Relaxed point defects in TeSeBe2 (I-42d)

Each is one defect in a periodic cell, named by the atoms that it adds and removes. Nearby atoms may have rearranged, and its site needn't be the most stable one. Unless it was free, the lattice is the bulk crystal's, which may come from another functional.

As in place of one Se atom (AsBe24Se11Te12, charge +3), relaxed in r2SCAN+rVV10:
48
Lattice="2.6977 -8.0932 -5.389 2.6977 8.0932 -5.389 8.0932 -2.6977 5.389" pbc="T T T"
Te 5.371 -2.728 -8.178
Te 5.388 2.702 -8.082
Be 6.782 -1.294 -6.884
Be 3.96 1.116 -6.899
Be 4.119 -4.223 -6.765
As 4.985 -0.4 -5.593
Te 2.988 -2.406 -5.52
Te 8.036 -2.661 -5.403
Te 2.726 2.675 -5.379
Te 8.05 2.658 -5.38
Se 5.382 5.412 -5.356
Se 5.386 -5.37 -5.341
Be 9.562 -1.302 -4.152
Be 4.202 -6.763 -4.074
Be 11.968 -4.048 -4.128
Be 4.284 3.978 -4.107
Be 6.616 -4.048 -4.018
Be 4.332 -1.332 -3.712
Be 6.799 1.57 -3.721
Se 10.717 -2.655 -2.856
Se 5.372 -8.071 -2.694
Te 8.111 -5.383 -2.654
Te 8.086 -0.055 -2.658
Te 8.088 5.411 -2.672
Se 5.44 -2.759 -2.554
Te 2.683 0.034 -2.619
Se 5.354 2.739 -2.613
Be 9.475 -9.277 -1.376
Be 6.737 -6.889 -1.369
Be 9.434 -3.802 -1.409
Be 9.447 1.49 -1.355
Be 4.015 -3.916 -1.298
Be 1.358 -1.533 -1.339
Be 6.759 -1.519 -1.256
Be 4.05 1.502 -1.266
Be 6.772 3.913 -1.333
Se 8.11 -8.049 -0.049
Se 8.109 -2.708 0.048
Te 5.406 0.011 0.044
Se 8.077 2.682 -0.011
Be 6.88 -4.044 1.343
Be 9.302 -1.357 1.363
Be 3.907 -1.342 1.358
Be 6.91 1.359 1.361
Be 9.105 -6.903 1.515
Se 8.081 -5.379 2.694
Se 8.116 0.037 2.707
Te 8.098 -2.677 5.361

As in place of one Se atom (AsBe48Se23Te24, charge -1), relaxed in r2SCAN+rVV10:
96
Lattice="-8.0932 -8.0932 -5.389 8.0932 -8.0932 -5.389 5.3955 -5.3955 10.7781" pbc="T T T"
Te 0 -16.182 -10.764
Be 1.506 -14.833 -9.411
Te -0.006 -13.486 -8.083
Be 1.312 -17.34 -6.699
Be -4.046 -11.99 -6.72
Be 1.352 -12.005 -6.738
Te 2.699 -13.482 -5.376
Se -0.001 -10.801 -5.391
Se 5.406 -10.786 -5.391
Te -2.695 -8.095 -5.39
Te 2.692 -8.098 -5.383
Be 1.152 -14.872 -4.08
Be 4.2 -12.142 -4.058
Be 4.187 -17.538 -4.038
Be -1.199 -12.157 -4.04
Be 1.195 -9.456 -4.043
Be -4.205 -9.434 -4.037
Be 6.592 -9.444 -4.023
Be 4.208 -6.758 -4.04
Be -1.192 -6.745 -4.044
Te 2.7 -16.181 -2.699
Se 0.002 -13.484 -2.686
Se 5.393 -13.487 -2.696
Te -2.7 -10.795 -2.695
Te 2.697 -10.797 -2.693
Te 8.1 -10.795 -2.694
Se -5.388 -8.096 -2.7
Se 0.001 -8.1 -2.695
Se 5.393 -8.09 -2.698
Te -2.699 -5.4 -2.697
Te 2.698 -5.396 -2.698
Be -1.35 -14.689 -1.364
Be 4.042 -14.696 -1.357
Be 6.74 -12.277 -1.352
Be 4.062 -9.297 -1.351
Be 4.048 -20.082 -1.342
Be 1.337 -12.297 -1.35
Be -1.359 -9.291 -1.347
Be -4.067 -6.893 -1.344
Be 1.353 -6.902 -1.349
Be 6.782 -6.939 -1.308
Be -1.35 -3.898 -1.349
Te 5.401 -16.177 0.005
Se 2.691 -13.495 -0.003
Se 8.094 -13.478 0
Te -5.391 -10.789 -0.001
Te -0.002 -10.786 0.009
Te 5.395 -10.795 0.011
Se -2.706 -8.092 -0.001
Se 2.705 -8.094 -0.002
As 8.093 -8.094 0.002
Te 0.003 -5.401 -0.002
Te 5.39 -5.393 -0.005
Se 2.689 -2.692 0.002
Be 3.909 -17.542 1.349
Be 1.503 -14.847 1.342
Be 6.907 -14.833 1.346
Be -1.507 -12.139 1.349
Be 3.895 -12.139 1.328
Be 9.291 -12.12 1.347
Be 1.507 -9.438 1.347
Be 6.941 -9.408 1.311
Be -1.51 -6.742 1.344
Be 3.906 -6.74 1.35
Be 1.492 -4.043 1.356
Se 2.698 -16.192 2.695
Se 8.095 -16.183 2.7
Te 0.001 -13.492 2.691
Te 5.394 -13.492 2.692
Te 10.789 -13.486 2.696
Se -2.694 -10.789 2.702
Se 2.701 -10.792 2.695
Se 8.092 -10.795 2.704
Te 0.001 -8.088 2.695
Te 5.392 -8.101 2.692
Se 2.701 -5.393 2.698
Be 4.051 -14.996 4.039
Be 9.446 -14.99 4.046
Be 1.35 -11.986 4.039
Be 6.755 -11.988 4.035
Be -1.347 -9.59 4.047
Be 4.05 -9.578 4.036
Be 9.451 -9.597 4.027
Be 1.349 -6.582 4.045
Be 4.042 -4.195 4.06
Se 0.002 -10.791 5.39
Se 5.395 -10.792 5.383
Se 10.791 -10.792 5.391
Te 2.694 -8.09 5.398
Te 8.092 -8.098 5.387
Se 5.403 -5.403 5.39
Be 1.192 -9.439 6.741
Be 6.592 -9.444 6.732
Be 4.2 -6.74 6.739
Se 5.398 -8.093 8.085
Be 6.738 -6.889 9.438

As in place of one Se atom (AsBe48Se23Te24, charge +1), relaxed in r2SCAN+rVV10:
96
Lattice="-8.0932 -8.0932 -5.389 8.0932 -8.0932 -5.389 5.3955 -5.3955 10.7781" pbc="T T T"
Be 1.516 -14.865 -9.436
Te 0.026 -13.519 -8.046
Be 1.355 -17.365 -6.776
Be -4.085 -11.971 -6.747
Be 1.355 -11.994 -6.708
As 0.111 -15.942 -5.612
Te 2.721 -13.51 -5.388
Se 0 -10.796 -5.389
Se 5.391 -10.804 -5.389
Be 4.192 -17.537 -4.052
Be -4.181 -9.459 -4.071
Be 6.586 -9.448 -4.051
Be 4.159 -6.738 -4.063
Be 1.144 -14.837 -4.008
Be -1.202 -12.14 -4.046
Be 4.213 -12.145 -4.019
Be 1.19 -9.444 -4.043
Be -1.196 -6.751 -4.046
Te 2.697 -16.176 -2.702
Se -0.006 -13.464 -2.679
Se 5.398 -13.503 -2.675
Te -2.696 -10.793 -2.699
Te 2.694 -10.801 -2.692
Te 8.093 -10.792 -2.711
Se -5.352 -8.105 -2.733
Se -0.004 -8.099 -2.701
Se 5.342 -8.101 -2.74
Te -2.696 -5.395 -2.699
Te 2.676 -5.393 -2.705
Be 6.77 -12.305 -1.36
Be -1.351 -9.292 -1.351
Be 4.016 -9.272 -1.355
Be -4.035 -6.918 -1.359
Be 1.334 -6.897 -1.357
Be 4.043 -20.078 -1.35
Be -1.339 -14.651 -1.324
Be 4.04 -14.694 -1.334
Be 1.343 -12.283 -1.338
Be 6.576 -6.937 -1.342
Be -1.347 -3.895 -1.349
Te -0.006 -16.173 0.003
Te 5.398 -16.226 0.028
Se -2.707 -13.477 0.006
Se 2.702 -13.483 -0.002
Se 8.091 -13.501 0.002
Te -0.004 -10.786 0.003
Te 5.417 -10.768 -0.033
Te 10.779 -10.781 -0.012
Se -2.697 -8.097 -0.001
Se 2.681 -8.089 -0.003
Te -0.006 -5.402 -0.004
Te 5.357 -5.365 -0.012
Se 2.682 -2.69 -0.011
Be 6.902 -14.852 1.348
Be 1.506 -14.829 1.348
Be 9.299 -12.15 1.324
Be -1.507 -12.132 1.349
Be 1.489 -9.438 1.347
Be -1.504 -6.749 1.347
Be 3.857 -6.725 1.325
Be 1.493 -4.046 1.335
Be 3.85 -17.552 1.364
Be 3.888 -12.147 1.352
Be 6.728 -9.601 1.552
Se 2.691 -16.194 2.697
Se 8.095 -16.207 2.699
Te 0.001 -13.483 2.688
Te 5.401 -13.49 2.678
Te 10.782 -13.489 2.699
Se -2.709 -10.789 2.693
Se 2.707 -10.784 2.683
Se 8.119 -10.8 2.708
Te -0.008 -8.096 2.701
Te 5.392 -8.035 2.69
Se 2.688 -5.393 2.695
Be 4.052 -14.998 4.032
Be 9.442 -15.001 4.041
Be 1.351 -11.993 4.038
Be -1.353 -9.61 4.039
Be 4.032 -9.607 4.045
Be 1.344 -6.595 4.035
Be 4.04 -4.192 4.038
Be 6.724 -12.004 4.052
Be 9.446 -9.568 4.058
Te 2.713 -13.49 5.373
Te 8.082 -13.497 5.373
Te 13.481 -13.489 5.387
Se -0.001 -10.794 5.39
Se 5.392 -10.781 5.379
Se 10.782 -10.793 5.39
Te 2.704 -8.09 5.384
Be 1.197 -9.455 6.733
Be 6.582 -9.43 6.735
Be 4.199 -6.738 6.74
Se 5.389 -8.088 8.083
Be 6.738 -6.889 9.423

As in place of one Se atom (AsBe48Se23Te24, atomic moments summing to 0.6 μB), loosely relaxed in r2SCAN+rVV10:
96
Lattice="-8.0932 -8.0932 -5.389 8.0932 -8.0932 -5.389 5.3955 -5.3955 10.7781" pbc="T T T"
Be 1.51 -14.83 -9.451
Te 0.02 -13.48 -8.089
Be 1.281 -17.34 -6.787
Be -4.029 -12.005 -6.729
Be 1.357 -11.981 -6.725
Te -2.653 -13.523 -5.371
Te 2.697 -13.477 -5.371
Se 0.002 -10.794 -5.374
Se 5.394 -10.789 -5.4
Te -2.701 -8.099 -5.384
Te 2.704 -8.109 -5.365
As 0.035 -16.214 -5.291
Be 6.592 -9.45 -4.059
Be 4.172 -17.522 -4.047
Be 1.148 -14.787 -4.032
Be -1.191 -12.14 -4.02
Be 4.201 -12.128 -4.041
Be 1.196 -9.451 -4.021
Be -4.207 -9.445 -4.043
Be -1.204 -6.749 -4.03
Be 4.212 -6.748 -4.034
Te 2.682 -16.177 -2.686
Se 5.389 -13.487 -2.695
Te -2.712 -10.789 -2.685
Te 2.705 -10.79 -2.677
Te 8.087 -10.806 -2.71
Se -5.405 -8.088 -2.713
Se -0.005 -8.098 -2.684
Se 5.417 -8.109 -2.695
Te -2.712 -5.397 -2.687
Te 2.71 -5.407 -2.679
Se -0.001 -13.46 -2.648
Be 6.803 -6.909 -1.39
Be 4.045 -20.078 -1.347
Be -1.355 -14.681 -1.334
Be 4.038 -14.671 -1.343
Be 1.346 -12.276 -1.318
Be 6.735 -12.289 -1.342
Be -1.358 -9.289 -1.337
Be 4.067 -9.295 -1.331
Be -4.07 -6.895 -1.342
Be 1.351 -6.91 -1.339
Be -1.351 -3.899 -1.349
Se 2.705 -18.885 0.008
Te 5.388 -16.184 0.001
Se 2.696 -13.489 0.016
Se 8.087 -13.488 0.001
Te -0.008 -10.78 0.024
Te 5.398 -10.798 0.02
Te 10.746 -10.772 0.003
Se -2.713 -8.089 0.002
Se 2.707 -8.097 0.008
Te -0.002 -5.405 -0.002
Se 2.705 -2.713 0
Be 3.893 -17.53 1.348
Be -1.508 -6.746 1.349
Be 1.502 -4.061 1.343
Be 1.5 -14.842 1.357
Be 6.896 -14.833 1.351
Be -1.514 -12.137 1.354
Be 3.897 -12.142 1.359
Be 9.268 -12.134 1.357
Be 6.925 -9.455 1.372
Be 1.506 -9.436 1.359
Be 3.914 -6.764 1.359
Se 2.704 -16.194 2.707
Se 8.091 -16.183 2.693
Te -0.002 -13.487 2.699
Te 5.395 -13.5 2.708
Te 10.789 -13.48 2.695
Se -2.715 -10.781 2.691
Se 2.7 -10.789 2.705
Se 8.085 -10.819 2.736
Te -0.001 -8.087 2.7
Te 5.397 -8.11 2.725
Se 2.704 -5.401 2.692
Be 9.439 -14.986 4.038
Be 1.352 -11.987 4.043
Be -1.357 -9.587 4.035
Be 1.349 -6.588 4.046
Be 4.026 -4.193 4.045
Be 4.049 -14.997 4.056
Be 6.745 -12.004 4.071
Be 4.046 -9.599 4.063
Be 9.434 -9.598 4.051
Te -2.695 -13.489 5.381
Se -0.002 -10.782 5.375
Se 5.396 -10.801 5.41
Te 2.693 -8.09 5.397
Te 8.09 -8.096 5.402
Se 5.378 -5.386 5.397
Be 1.191 -9.441 6.735
Be 6.595 -9.449 6.75
Be 4.196 -6.743 6.743
Se 5.395 -8.095 8.087
Be 6.75 -6.906 9.431
